Relaxed crystal structures

YGe (I41/amd), relaxed in r2SCAN:
{"group": "I4_1/amd", "origin": 2, "cell": {"a": 4.119, "c": 21.543}, "sites": [["Y", "8e", 0, 0.25, 0.1809], ["Ge", "8e", 0, 0.25, 0.0426]]}

Y2Ge3 (Fmmm), relaxed in r2SCAN:
{"group": "Fmmm", "cell": {"a": 8.184, "b": 7.884, "c": 13.87}, "sites": [["Y", "8g", 0.2295, 0, 0], ["Y", "8f", 0.25, 0.25, 0.25], ["Ge", "8i", 0, 0, 0.1756], ["Ge", "16m", 0, 0.2874, 0.0915]]}

YGe (Cmcm), relaxed in r2SCAN:
{"group": "Cmcm", "cell": {"a": 4.314, "b": 13.108, "c": 6.464}, "sites": [["Y", "4c", 0, 0.0469, 0.25], ["Y", "4c", 0, 0.7769, 0.25], ["Ge", "8f", 0, 0.3975, 0.0471]]}

YGe (Pnma), relaxed in PBEsol:
{"group": "Pnma", "cell": {"a": 7.879, "b": 3.902, "c": 5.723}, "sites": [["Y", "4c", 0.1806, 0.25, 0.1187], ["Ge", "4c", 0.0411, 0.25, 0.6428]]}

Y3Ge4 (Cmcm), relaxed in r2SCAN:
{"group": "Cmcm", "cell": {"a": 4.076, "b": 10.673, "c": 14.266}, "sites": [["Y", "8f", 0, 0.3308, 0.0966], ["Y", "4c", 0, 0.0459, 0.25], ["Ge", "8f", 0, 0.6202, 0.1091], ["Ge", "4c", 0, 0.7729, 0.25], ["Ge", "4a", 0, 0, 0]]}

YGe (Pnma), relaxed in r2SCAN:
{"group": "Pnma", "cell": {"a": 15.928, "b": 3.951, "c": 5.776}, "sites": [["Y", "4c", 0.2154, 0.25, 0.9818], ["Y", "4c", 0.0347, 0.75, 0.7385], ["Ge", "4c", 0.1458, 0.25, 0.5051], ["Ge", "4c", 0.1039, 0.75, 0.2157]]}
